Relaxed structures: Au3La on amorphous HfSiO4

The learned potential PET-MAD made the oxide and the electrode by melting and quenching. DFT then relaxed the atoms toward forces of 0.1 eV/Å.

A periodic stack of oxide and electrode (Au41Hf19La14O76Si19), relaxed in r2SCAN:
169
Lattice="10.5 0 0 0 10.5 0 0 0 27.3426" pbc="T T T"
O 10.228 3.399 0.031
O 6.784 2.523 0.34
O 7.471 7.515 0.404
O 0.998 1.137 0.6
Si 10.062 1.924 0.678
O 2.041 9.301 0.823
O 5.959 9.678 0.89
O 5.965 5.314 1.235
O 3.89 6.969 1.442
Hf 10.437 8.607 1.388
Si 7.148 8.714 1.427
Hf 5.984 1.099 1.567
O 3.52 4.215 1.628
O 0.632 6.772 1.612
O 8.576 9.495 1.666
O 3.963 1.296 1.88
Si 4.417 5.54 1.869
Hf 7.376 4.051 1.956
O 9.148 4.983 1.976
O 9.37 2.036 2.135
Hf 2.163 0.254 2.27
O 5.826 2.892 2.704
Si 10.167 6.017 2.678
O 0.309 10.071 2.814
O 6.773 8.095 2.915
O 9.269 7.392 3.037
O 7.112 0.695 3.066
Hf 3.944 2.93 3.145
O 3.09 9.349 3.251
Hf 9.032 0.464 3.51
O 4.42 5.359 3.555
O 7.219 4.756 3.777
O 2.27 1.563 3.896
Si 8.014 7.937 3.938
O 0.382 5.649 4.064
Si 3.116 8.78 4.749
O 8.523 9.259 4.704
O 4.343 7.694 4.912
Si 4.33 6.085 5.017
O 9.733 1.362 5.13
O 4.282 2.309 5.082
O 1.781 7.942 5.126
Si 7.143 5.348 5.239
O 7.7 6.904 5.165
Si 3.07 1.281 5.351
O 3.363 10.169 5.64
O 5.619 5.48 5.831
O 3.067 5.521 5.876
Hf 1.13 6.185 5.862
O 0.389 4.077 6.213
O 8.021 4.483 6.25
O 2.158 1.678 6.626
Hf 0.175 1.959 6.696
Si 9.483 4.538 6.962
O 9.794 6.14 7.085
La 8.609 8.434 7.183
O 9.425 3.212 7.915
Au 1.543 7.857 8.142
Au 5.605 7.999 8.158
Au 6.474 0.062 8.329
La 4.182 5.296 8.322
Au 0.041 10.328 8.501
La 3.142 0.056 8.814
Au 5.46 2.515 8.853
La 8.561 1.869 9.675
Au 3 2.871 10.157
Au 3.549 7.732 10.175
Au 8.565 9.21 10.184
Au 6.186 6.466 10.487
Au 0.539 4.003 10.809
La 0.384 7.101 10.768
Au 0.871 1.149 10.86
Au 5.856 9.358 10.935
Au 8.457 5.057 10.992
Au 3.145 5.308 11.578
La 5.784 3.625 11.721
Au 3.998 0.649 11.94
Au 1.808 9.33 12.059
Au 7.086 0.891 12.386
Au 7.905 7.748 12.401
Au 9.186 2.733 12.595
La 4.393 7.996 13.342
La 1.975 2.751 13.526
Au 9.874 5.444 13.549
Au 7.119 5.66 14.1
Au 1.942 5.972 14.081
Au 5.022 1.881 14.176
Au 4.537 4.948 14.206
Au 10.202 0.951 14.544
La 10.145 8.43 14.466
Au 2.329 10.201 14.64
Au 6.936 8.6 14.961
La 7.777 2.658 15.402
Au 0.208 3.401 16.006
Au 2.909 4.26 16.344
Au 8.903 5.633 16.324
Au 2.387 7.618 16.357
Au 4.593 9.261 16.357
Au 3.628 1.553 16.549
Au 8.53 10.086 16.735
La 5.905 6.36 16.979
La 0.917 0.475 17.296
Au 6.167 0.826 17.347
Au 10.184 8.001 17.475
Au 0.825 5.543 17.82
Au 6.56 3.491 18.154
Au 8.838 1.966 18.378
Au 3.414 5.955 18.641
O 7.045 7.014 18.953
Au 0.849 2.913 19.098
La 3.785 2.968 19.19
La 8.762 5.232 19.403
O 6.863 9.543 20.231
Si 6.792 7.919 20.252
O 4.307 0.745 20.841
O 5.395 7.585 21.004
O 8.048 7.369 21.209
O 5.402 4.18 21.341
Hf 4.347 5.938 21.351
O 10.104 9.207 21.372
O 8.171 3.986 21.528
O 2.377 5.661 21.458
Hf 6.04 0.027 21.696
O 6.77 1.835 21.834
O 10.333 6.54 21.758
Si 9.415 7.867 21.891
Si 6.677 3.465 22.015
O 2.018 10.406 22.005
Si 3.272 0.869 22.076
O 2.853 2.399 22.353
Si 1.084 5.69 22.4
O 0.461 4.172 22.561
O 10.345 1.65 22.832
Hf 0.356 10.148 22.979
O 6.805 9.394 23.143
Hf 9.112 3.113 23.196
O 4.297 0.311 23.32
O 4.433 6.175 23.282
O 9.215 8.358 23.491
O 6.953 3.66 23.627
Hf 1.612 2.877 23.839
O 1.48 6.285 23.841
Si 7.735 8.666 24.236
O 1.297 9.02 24.349
O 8.144 1.835 24.784
O 2.806 3.97 24.785
O 7.355 7.223 24.802
Si 3.953 0.647 24.929
O 2.393 1.217 24.861
O 10.134 3.681 24.85
O 10.334 0.387 24.991
Hf 3.845 5.62 25.019
O 5.097 1.65 25.426
O 7.975 9.754 25.423
Hf 0.911 7.331 25.505
Si 8.863 0.596 25.59
Hf 6.549 2.979 25.671
O 5.467 4.652 25.769
O 3.682 9.936 25.983
O 4.98 7.169 26.094
Hf 1.478 10.096 26.184
Si 9.677 4.43 26.258
O 8.015 4.498 26.33
O 10.15 5.933 26.272
O 2.54 6.496 26.323
Hf 6.737 6.296 26.415
O 10.418 8.762 26.749
O 9.019 1.028 27.124
Hf 3.5 8.088 27.156

A periodic stack of oxide and electrode (Au41Hf19La14O76Si19), relaxed in r2SCAN:
169
Lattice="10.5 0 0 0 10.5 0 0 0 27.3182" pbc="T T T"
Hf 10.085 4.302 0.052
O 2.699 10.093 0.244
O 1.987 7.17 0.312
O 9.006 0.603 0.362
O 1.569 4.075 0.362
O 4.042 4.954 0.395
O 5.369 0.538 0.465
O 7.762 8.378 0.887
Hf 6.002 9.14 0.908
O 3.577 2.293 1.009
Si 3.008 3.868 1.027
Hf 1.404 8.971 1.127
O 10.074 2.695 1.514
Hf 8.809 6.883 1.563
Si 9.811 1.133 1.657
O 5.963 3.566 1.859
O 0.626 0.253 2.017
O 9.713 5.046 2.005
Hf 5.264 1.814 2.229
O 7.153 5.974 2.263
O 4.97 8.35 2.391
O 6.639 0.249 2.547
O 2.968 4.109 2.632
O 10.275 8.024 2.568
Si 6.597 4.629 2.947
O 2.653 9.519 3.039
O 9.039 1.114 3.111
Hf 9.719 3.659 3.493
O 7.772 3.73 3.588
Si 3.971 8.645 3.564
Si 7.787 0.178 3.688
O 8.28 9.141 3.813
O 1.261 2.434 3.908
Hf 1.473 0.375 4.043
Si 2.122 3.869 3.964
O 0.931 4.944 4.116
O 5.491 4.975 4.115
Si 9.732 8.458 4.078
O 5.018 1.9 4.175
O 3.36 7.332 4.296
O 4.726 9.514 4.706
O 0.208 9.566 4.752
O 9.517 7.137 4.961
O 7.448 0.827 5.091
O 3.161 3.982 5.177
Si 4.641 4.622 5.435
O 9.553 4.021 5.459
O 2.619 0.271 5.62
Hf 10.409 5.676 5.93
Si 3.189 7.088 5.896
Hf 6.002 1.754 6.013
Si 3.936 9.945 6.063
O 1.676 6.725 6.241
O 4.302 5.978 6.317
O 5.376 3.638 6.477
O 3.426 8.517 6.704
O 4.969 0.304 6.942
Au 7.847 1.837 8.139
La 1 8.585 8.055
Au 7.706 4.516 8.559
Au 10.256 5.791 8.635
Au 0.189 1.56 8.859
La 4.67 4.444 9.041
Au 8.857 9.945 8.955
Au 2.949 1.697 9.127
Au 4.787 7.558 9.312
La 5.777 0.068 9.634
Au 2.24 6.275 9.818
La 7.882 7.259 9.804
Au 2.897 9.463 10.239
Au 0.646 3.925 10.499
Au 0.183 8.606 10.984
La 8.275 3.356 11.336
Au 4.604 2.145 11.425
Au 8.827 0.314 11.658
La 1.292 1.144 11.79
Au 5.594 4.622 12.001
Au 2.867 4.373 12.146
Au 6.881 8.916 12.08
La 4.277 7.337 12.282
La 0.37 6.112 12.744
Au 7.832 6.188 12.715
Au 4.035 10.344 12.914
Au 6.611 1.158 13.244
Au 1.659 8.754 13.539
Au 9.401 1.855 14.028
Au 1.149 3.413 14.194
Au 7.268 3.751 14.314
Au 5.97 8.425 14.67
Au 1.776 0.713 14.844
La 4.25 2.838 14.77
Au 5.414 5.747 14.782
Au 9.535 5.091 15.143
Au 2.687 5.64 15.102
La 8.766 9.631 15.286
Au 0.48 7.442 15.833
Au 5.659 0.361 15.878
Au 7.715 6.814 16.328
La 3.401 8.561 16.293
Au 7.908 2.211 16.498
La 0.348 2.389 17.092
Au 0.75 9.842 17.193
Au 3.183 1.044 17.311
Au 6.081 4.28 17.335
Au 1.034 5.274 17.479
Au 3.392 3.86 17.609
Au 6.645 8.872 17.839
Au 8.787 4.617 17.966
Au 8.786 0.102 18.239
La 5.921 1.475 18.711
La 9.626 7.517 18.718
Au 4.176 9.533 19.156
O 0.654 0.918 20.425
O 0.725 8.57 20.361
O 0.097 3.52 20.86
Si 0.446 9.983 21.136
O 5.289 2.564 21.176
O 10.149 6.216 21.16
O 8.069 4.437 21.34
Si 0.93 2.233 21.372
O 2.534 2.534 21.352
Si 9.658 4.697 21.53
O 9.456 9.659 21.783
Si 3.953 2.094 22.005
Hf 6.339 4.047 22.192
Hf 0.93 7.533 22.163
O 3.957 0.506 22.292
O 5.131 5.547 22.295
O 2.971 7.865 22.31
O 1.406 9.713 22.459
O 0.374 1.711 22.809
O 1.755 5.785 23.008
O 9.955 4.534 23.146
O 4.182 2.926 23.406
Hf 3.775 6.407 23.393
Hf 3.332 9.609 23.474
O 7.179 10.463 23.545
Hf 8.834 9.315 23.589
Si 0.846 4.754 23.917
O 7.651 7.714 23.87
O 1.774 3.441 24.006
O 6.919 3.893 24.024
O 10.448 7.906 23.953
O 4.946 8.057 24.017
Hf 0.957 1.581 24.664
O 2.263 0.07 24.842
Si 6.365 7.762 24.842
Si 3.583 3.381 24.89
Si 6.476 0.124 24.974
O 9.649 0.172 24.979
O 4.863 0.266 24.956
O 3.666 5.035 24.97
O 2.564 7.417 25.076
O 0.516 5.266 25.413
O 6.098 6.328 25.597
O 7.366 1.252 25.791
O 2.602 2.369 25.793
O 6.712 9.15 25.75
O 4.923 2.992 25.852
Hf 6.473 4.305 25.853
Hf 0.61 7.341 25.877
O 10.044 2.37 26.013
Si 8.956 1.128 26.14
Hf 3.75 0.9 26.628
Hf 3.65 6.611 26.675
O 8.101 4.052 26.836
O 0.185 8.935 26.945
O 4.774 8.083 27.095
O 9.701 6.385 27.16

A periodic stack of oxide and electrode (Au41Hf19La14O76Si19), relaxed in r2SCAN:
169
Lattice="10.5 0 0 0 10.5 0 0 0 26.6628" pbc="T T T"
Hf 0.698 2.179 0.289
O 2.747 5.348 0.443
Si 1.569 8.73 0.598
Hf 9.744 6.107 0.713
O 9.262 1.836 0.841
O 5.083 7.004 0.971
O 7.566 9.899 1.035
O 0.667 7.501 1.072
Si 4.684 8.565 1.073
O 3.09 8.684 1.207
O 0.916 10.09 1.355
O 8.269 7.041 1.529
Hf 3.95 5.669 1.848
O 1.687 2.584 1.935
O 7.177 2.693 1.878
O 4.319 3.555 2.041
O 10.315 4.828 2.154
O 5.461 9.078 2.394
O 3.768 1.016 2.538
Si 3.106 2.468 2.604
Si 5.897 3.359 2.612
Hf 7.584 8.498 2.62
Hf 8.419 1.259 2.905
O 6.158 4.957 2.904
Si 0.323 10.036 2.913
O 9.401 9.273 2.977
O 10.358 1.02 3.42
O 3.045 6.342 3.446
Hf 5.098 0.174 3.746
Si 10.19 5.004 3.737
O 7.133 10.394 3.728
O 5.66 2.368 3.859
O 1.442 9.463 3.912
O 2.958 3.033 4.119
O 8.636 5.132 4.102
Si 7.085 5.575 4.227
O 6.976 7.187 4.153
O 0.515 6.308 4.254
O 0.378 3.746 4.6
O 3.998 9.279 4.604
O 8.206 2.196 4.661
Si 2.062 6.389 4.741
Si 2.487 9.226 5.128
Si 1.915 3.603 5.211
O 6.502 4.675 5.429
O 5.194 0.79 5.745
O 2.378 5.081 5.657
O 2.218 7.706 5.683
Hf 6.358 2.697 5.825
La 9.921 1.807 6.251
O 1.834 2.482 6.358
O 2.285 10.251 6.366
La 6.578 9.328 6.803
Hf 3.564 1.363 7.005
O 4.704 3.039 6.954
Au 9.438 9.848 7.955
Au 7.408 1.6 8.099
Au 7.541 5.988 8.373
Au 9.058 3.736 8.618
La 1.819 8.777 8.55
Au 5.318 7.411 8.812
Au 4.589 10.154 8.86
La 5.069 4.064 9.097
Au 1.204 3.811 9.261
Au 10.291 6.263 9.356
Au 2.727 1.653 9.642
Au 2.783 6.022 9.58
Au 7.205 9.907 9.844
Au 9.709 8.874 10.581
La 10.001 1.548 10.833
Au 7.218 2.978 10.96
Au 3.904 8.337 11.012
Au 1.819 10.14 11.342
La 7.892 6.346 11.383
Au 4.746 5.834 11.764
Au 1.151 7.312 11.753
La 4.872 0.787 11.905
La 1.736 4.491 12.273
Au 7.905 10.347 12.472
Au 9.246 3.886 12.733
Au 5.952 8.424 12.943
Au 5.45 3.558 13.052
Au 1.697 1.56 13.31
Au 10.478 9.303 13.434
La 3.044 8.183 14.031
Au 9.36 1.411 14.232
Au 6.618 6.038 14.311
Au 9.666 6.225 14.29
Au 6.551 1.432 14.502
Au 3.752 5.282 14.526
Au 3.839 0.544 14.94
Au 0.592 3.621 15.25
La 7.933 8.797 15.374
La 8.183 3.922 16.008
Au 0.478 8.283 15.971
Au 3.128 2.983 16.169
La 0.879 0.768 16.342
Au 8.227 0.911 16.987
Au 5.222 4.727 17.011
Au 3.067 8.753 16.962
La 1.891 5.701 17.126
Au 5.557 7.33 17.12
Au 5.6 9.976 17.103
Au 5.56 2.107 17.177
Au 9.381 6.551 17.396
Au 9.459 2.99 18.588
Au 7.282 5.423 18.722
O 1.889 5.823 19.363
La 6.808 2.239 20
O 0.321 7.965 20.157
Si 0.998 6.541 20.458
O 3.518 0.127 20.621
O 6.222 9.881 20.637
O 8.899 9.633 20.808
O 10.376 5.418 20.939
O 0.935 10.351 20.912
O 1.893 2.352 21.116
O 4.401 8.055 21.215
Si 10.414 9.139 21.223
Si 4.661 9.627 21.228
Si 2.19 0.774 21.349
Hf 8.345 5.49 21.313
O 7.497 7.427 21.417
Si 7.497 9.064 21.354
O 6.956 4.129 21.503
O 5.335 2.117 21.943
O 1.841 6.531 21.867
Hf 1.506 4.168 22.005
O 3.464 4.656 22.212
O 7.882 1.514 22.348
O 9.543 3.701 22.521
Hf 3.805 6.811 22.715
O 10.395 8.47 22.708
Hf 5.343 3.933 22.813
O 4.76 10.16 22.779
O 7.249 9.373 22.947
O 2.334 0.582 23.026
O 10.365 1.218 23.035
Si 9.112 2.225 23.078
O 5.647 5.949 23.101
O 2.581 8.516 23.2
Hf 6.214 0.984 23.426
O 8.31 5.973 23.415
O 1.688 3.009 23.74
O 0.792 5.245 23.712
Hf 6.891 7.51 23.747
Si 1.235 1.452 23.873
Hf 1.03 7.387 24.004
O 4.937 8.069 24.158
Hf 3.649 9.565 24.446
Hf 9.47 4.745 24.532
O 2.816 6.35 24.492
O 4.235 3.833 24.63
O 8.94 2.625 24.669
O 4.438 1.054 24.818
Hf 2.342 4.544 25.294
O 7.126 0.588 25.372
O 1.06 0.983 25.383
O 10.134 6.58 25.408
O 7.392 8.362 25.473
Si 4.378 2.494 25.602
O 1.808 8.798 25.634
O 0.478 3.957 26.076
Si 6.919 9.707 26.236
Hf 7.645 2.647 26.339
O 2.905 2.672 26.292
O 8.377 4.578 26.314
O 5.219 9.466 26.459
O 5.638 2.694 26.59

A periodic stack of oxide and electrode (Au41Hf19La14O76Si19), relaxed in r2SCAN:
169
Lattice="10.5 0 0 0 10.5 0 0 0 26.811" pbc="T T T"
O 6.684 2.539 0.143
O 9.337 2.574 0.184
O 2.447 5.364 0.21
O 4.255 3.634 0.438
O 10.18 6.368 0.503
Si 0.29 2.103 0.626
O 0.261 0.441 0.69
Hf 4.875 1.713 0.793
O 3.642 10.446 0.759
Si 7.981 3.131 0.931
O 8.07 4.712 1.004
Hf 1.378 6.851 1.208
O 7.132 7.444 1.421
O 9.85 8.831 1.556
Hf 2.76 3.985 1.872
O 0.767 2.782 2.026
Hf 8.839 6.246 2.038
Si 0.464 9.907 1.996
O 6.025 0.697 2.074
O 1.895 9.044 2.091
Si 3.478 9.635 2.175
O 3.493 2.145 2.306
O 4.515 8.438 2.261
O 8.005 2.406 2.439
O 2.904 6.055 2.583
O 0.228 6.252 3.014
Si 6.912 1.442 3.198
O 0.398 0.29 3.308
O 4.295 4.216 3.328
Hf 6.207 8.12 3.295
O 8.101 5.138 3.55
O 3.64 10.481 3.578
O 8.26 7.796 3.711
Si 4.026 5.756 3.773
O 5.456 6.463 3.867
O 7.75 0.265 3.956
O 1.933 3.762 4.019
Hf 0.414 2.274 4.101
O 5.943 2.206 4.244
Hf 3.76 2.405 4.44
Hf 1.134 5.552 4.776
O 5.51 9.14 4.831
O 10.032 4.012 4.865
Si 8.573 4.812 5.02
O 0.207 8.194 4.998
O 1.897 1.466 5.124
O 3.127 6.021 5.095
Si 9.121 7.838 5.094
Si 4.191 9.997 5.099
O 9.796 0.962 5.404
Si 8.337 0.23 5.482
Hf 0.985 10.007 5.61
O 9.055 6.295 5.723
O 2.86 9.367 5.766
O 4.452 0.904 5.884
O 8.476 9.129 5.923
O 4.373 3.51 5.994
O 7.61 3.959 5.957
O 7.371 0.929 6.54
Hf 6.167 2.682 6.505
O 1.133 5.456 6.709
La 3.468 5.366 7.522
La 3.276 0.493 8.204
Au 0.343 9.999 8.202
La 10.122 5.358 8.542
Au 4.883 8.357 8.516
Au 2.076 7.911 8.712
La 7.539 9.848 8.712
Au 10.106 2.218 8.839
Au 5.995 4.584 8.789
Au 5.822 1.885 9.105
Au 7.369 6.854 9.187
Au 2.214 3.183 9.277
Au 9.81 7.933 10.102
Au 8.134 3.806 10.376
Au 2.134 5.67 10.551
Au 10.1 0.143 10.813
Au 4.882 6.585 10.816
Au 4.964 10.164 10.758
Au 2.602 1.238 11.254
Au 7.493 1.206 11.335
La 2.131 8.73 11.617
La 0.196 3.139 11.847
La 4.359 3.748 12.01
La 7.668 6.3 12.31
Au 0.174 6.167 12.47
Au 6.874 9.211 12.508
Au 9.634 8.685 12.996
Au 7.281 3.314 13.118
Au 4.372 0.616 13.341
Au 3.562 6.637 13.292
Au 0.717 0.521 13.474
Au 2.022 4.374 13.92
La 8.435 0.636 14.453
Au 9.665 4.384 14.533
Au 5.537 5.097 14.581
Au 2.524 9.215 14.643
La 5.411 8.478 15.132
Au 5.705 1.201 15.642
La 2.455 1.829 15.625
Au 7.848 6.402 15.615
La 0.313 7.472 15.739
Au 7.383 3.496 15.926
Au 3.41 6.002 16.168
Au 9.785 2.477 16.713
Au 0.985 4.625 16.776
Au 4.838 3.67 17.028
Au 7.81 8.804 17.018
Au 10.113 10.282 17.073
Au 2.329 9.629 17.455
Au 5.205 9.27 18.002
La 7.271 1.136 18.228
Au 4.052 1.266 18.271
Au 1.311 1.702 18.445
Au 2.246 6.99 18.377
La 2.738 4.147 19.317
O 10.365 8.715 19.979
Si 1.151 7.69 20.331
O 8.43 0.026 20.564
O 6.469 1.569 20.818
O 4.463 3.423 21.001
O 0.494 6.356 21.07
Si 9.74 9.677 21.102
O 1.942 8.556 21.518
Si 7.209 0.318 21.623
Si 5.861 2.877 21.622
O 1.669 3.574 21.625
O 0.243 0.273 21.725
O 6.954 4.068 21.718
O 6.377 9.425 21.65
O 3.293 0.892 21.794
O 4.724 7.468 22.31
O 9.232 8.735 22.332
Hf 3.231 2.686 22.539
O 2.805 5.605 22.474
Hf 1.938 10.249 22.517
Hf 0.802 5.178 22.618
Si 5.952 8.41 22.831
O 7.588 0.818 23.092
O 5.356 2.385 23.112
Si 4.017 6.318 23.171
O 9.156 5.678 23.255
O 7.1 7.335 23.327
Hf 7.235 5.035 23.383
O 5.125 5.293 23.802
O 1.891 1.577 23.89
Hf 9.178 7.631 23.882
O 0.807 6.989 24.009
O 5.37 9.342 24.014
O 0.569 3.919 24.251
O 2.51 9.239 24.315
O 7.443 3.529 24.551
O 3.13 3.614 24.619
Hf 6.804 1.668 24.74
O 3.372 6.85 24.651
Si 1.634 2.896 24.82
Si 1.948 7.772 24.845
O 10.116 9.059 25.021
O 4.959 1.035 25.627
Hf 4.223 9.671 25.567
Hf 4.098 5.029 25.835
O 7.925 7.81 25.833
O 7.884 0.351 25.852
O 5.786 6.035 26.309
O 1.462 2.503 26.397
O 1.965 8.009 26.432
Hf 9.022 9.458 26.493
O 5.477 8.602 26.561
Si 6.539 7.4 26.688

A periodic stack of oxide and electrode (Au41Hf19La14O76Si19), relaxed in r2SCAN:
169
Lattice="10.5 0 0 0 10.5 0 0 0 27.9881" pbc="T T T"
Hf 8.166 5.83 0.111
O 1.221 9.487 0.125
O 4.24 8.012 0.334
O 9.758 2.491 0.383
O 6.836 4.394 0.458
Si 5.635 3.448 0.942
O 4.186 4.273 1.078
O 9.239 10.091 1.224
Hf 0.784 6.271 1.548
O 7.278 7.075 1.598
O 2.893 6.203 1.702
Si 1.481 9.552 1.739
Hf 7.563 9.027 1.823
O 9.337 5.472 1.921
Si 4.407 8.636 1.87
O 5.707 9.61 1.913
Hf 9.678 1.428 1.971
O 1.589 4.114 2.215
O 3.011 9.374 2.188
Si 3.094 4.678 2.275
O 0.568 8.313 2.32
O 1.027 0.506 2.367
O 5.887 2.936 2.441
O 7.896 1.357 2.856
O 4.666 7.52 2.988
Si 7.092 2.629 3.507
Hf 7.777 6.08 3.456
O 8.532 8.253 3.508
O 10.375 2.405 3.567
O 8.058 3.96 3.592
Hf 10.427 4.524 3.652
O 1.04 6.313 3.683
O 3.691 4.603 3.803
Hf 1.491 1.367 4.336
Hf 10.388 7.87 4.293
O 3.397 1.6 4.394
O 1.327 9.646 4.529
O 6.297 5.962 4.693
O 9.337 6.075 4.702
Hf 4.513 6.712 4.752
O 6.408 2.236 4.919
O 1.413 3.681 5.004
Si 2.836 4.387 5.299
O 2.969 5.895 5.8
Hf 4.732 1.816 5.875
O 4.588 8.234 5.879
Si 1.193 9.725 6.16
O 1.123 0.853 6.297
O 10.433 8.665 6.289
O 3.612 3.422 6.352
O 4.376 0.1 6.69
O 2.328 9.038 7.094
Si 4.009 9.084 7.124
O 4.535 8.5 8.497
La 2.241 2.685 8.613
Au 10.162 5.032 8.736
La 0.155 7.973 8.712
Au 5.155 1.555 8.899
La 7.443 3.54 9.24
Au 7.856 6.631 9.654
Au 10.411 0.228 9.808
Au 2.109 5.766 9.952
Au 4.532 4.334 10.101
Au 2.862 0.159 10.241
Au 7.368 0.444 10.216
Au 10.345 2.857 10.406
La 4.719 7.575 10.485
Au 8.897 8.737 11.251
Au 1.637 8.225 11.354
Au 2.331 3.428 11.72
La 9.697 5.646 11.79
Au 6.547 5.002 11.878
La 5.158 1.788 12.056
Au 8.255 2.676 12.154
Au 6.263 9.236 12.716
La 0.238 0.494 12.978
Au 3.361 9.854 12.993
Au 2.082 5.96 13.213
Au 10.457 8.006 13.713
Au 0.326 3.602 13.812
Au 4.5 4.397 13.84
Au 7.482 6.774 13.808
Au 4.623 7.201 13.822
Au 7.527 0.825 14.031
Au 2.759 1.931 14.163
La 7.858 3.856 14.946
Au 8.278 8.956 15.238
Au 2.226 8.274 15.333
Au 5.367 2.188 15.359
La 5.078 9.749 15.699
Au 9.463 0.803 15.993
La 1.024 5.676 16.044
Au 1.74 0.296 16.206
Au 3.316 3.665 16.415
Au 8.558 6.513 16.534
Au 4.26 6.575 16.58
Au 0.584 2.857 16.712
Au 6.003 4.576 17.477
Au 7.261 2.034 17.618
Au 7.631 9.653 17.921
La 10.488 8.795 18.033
Au 3.063 8.975 18.162
Au 5.263 0.207 18.706
La 8.939 4.39 18.7
Au 9.883 1.214 18.85
La 2.484 1.585 18.886
Au 3.417 4.749 18.886
Au 1.005 6.041 19.063
La 5.752 7.424 19.159
O 10.045 8.905 20.554
O 7.891 7.008 20.825
O 5.433 5.876 20.937
O 8.253 4.207 21.047
O 1.773 1.031 21.364
Si 9.208 7.802 21.411
Hf 10.401 0.267 21.498
Hf 3.722 4.789 21.54
O 3.631 2.827 21.755
O 10.196 6.676 22.002
O 9.255 1.787 22.081
Hf 6.977 5.529 22.103
Si 8.978 3.342 22.235
O 2.044 5.523 22.157
Si 2.932 1.514 22.42
O 8.672 8.797 22.614
O 4.015 0.344 22.667
O 10.316 4.131 22.674
Si 0.569 5.583 22.802
O 6.094 8.786 23.14
O 7.714 3.639 23.32
O 5.174 5.191 23.291
O 0.364 10.181 23.381
O 7.606 6.635 23.595
Si 7.529 8.243 23.622
O 6.651 1.235 23.787
O 2.3 1.845 23.875
Hf 5.302 10.367 24.023
O 3.183 4.171 24.445
O 0.639 5.956 24.362
Si 7.027 2.641 24.471
Si 4.713 4.642 24.767
Si 0.649 9.941 24.931
O 5.709 3.379 25.035
Si 2.343 2.933 25.061
O 7.763 8.807 25.142
O 2.232 9.929 25.279
O 0.831 3.266 25.423
O 8.107 2.454 25.63
O 0.078 8.486 25.578
O 4.664 0.672 25.759
O 5.308 8.778 25.929
O 10.289 0.38 26.025
O 4.589 5.494 26.13
Hf 0.567 6.536 26.203
O 2.484 7.445 26.418
Si 6.815 8.347 26.411
O 3.07 2.573 26.473
Hf 9.75 3.002 26.493
O 9.458 4.968 26.718
Hf 3.427 9.31 26.714
O 7.037 6.812 26.785
Si 4.178 1.54 27.041
Hf 9.787 9.373 27.341
O 1.55 5.439 27.638
Hf 3.455 6.173 27.63
O 7.593 9.169 27.629
O 5.361 2.291 27.844
O 9.885 7.31 27.837
O 3.526 0.377 27.943
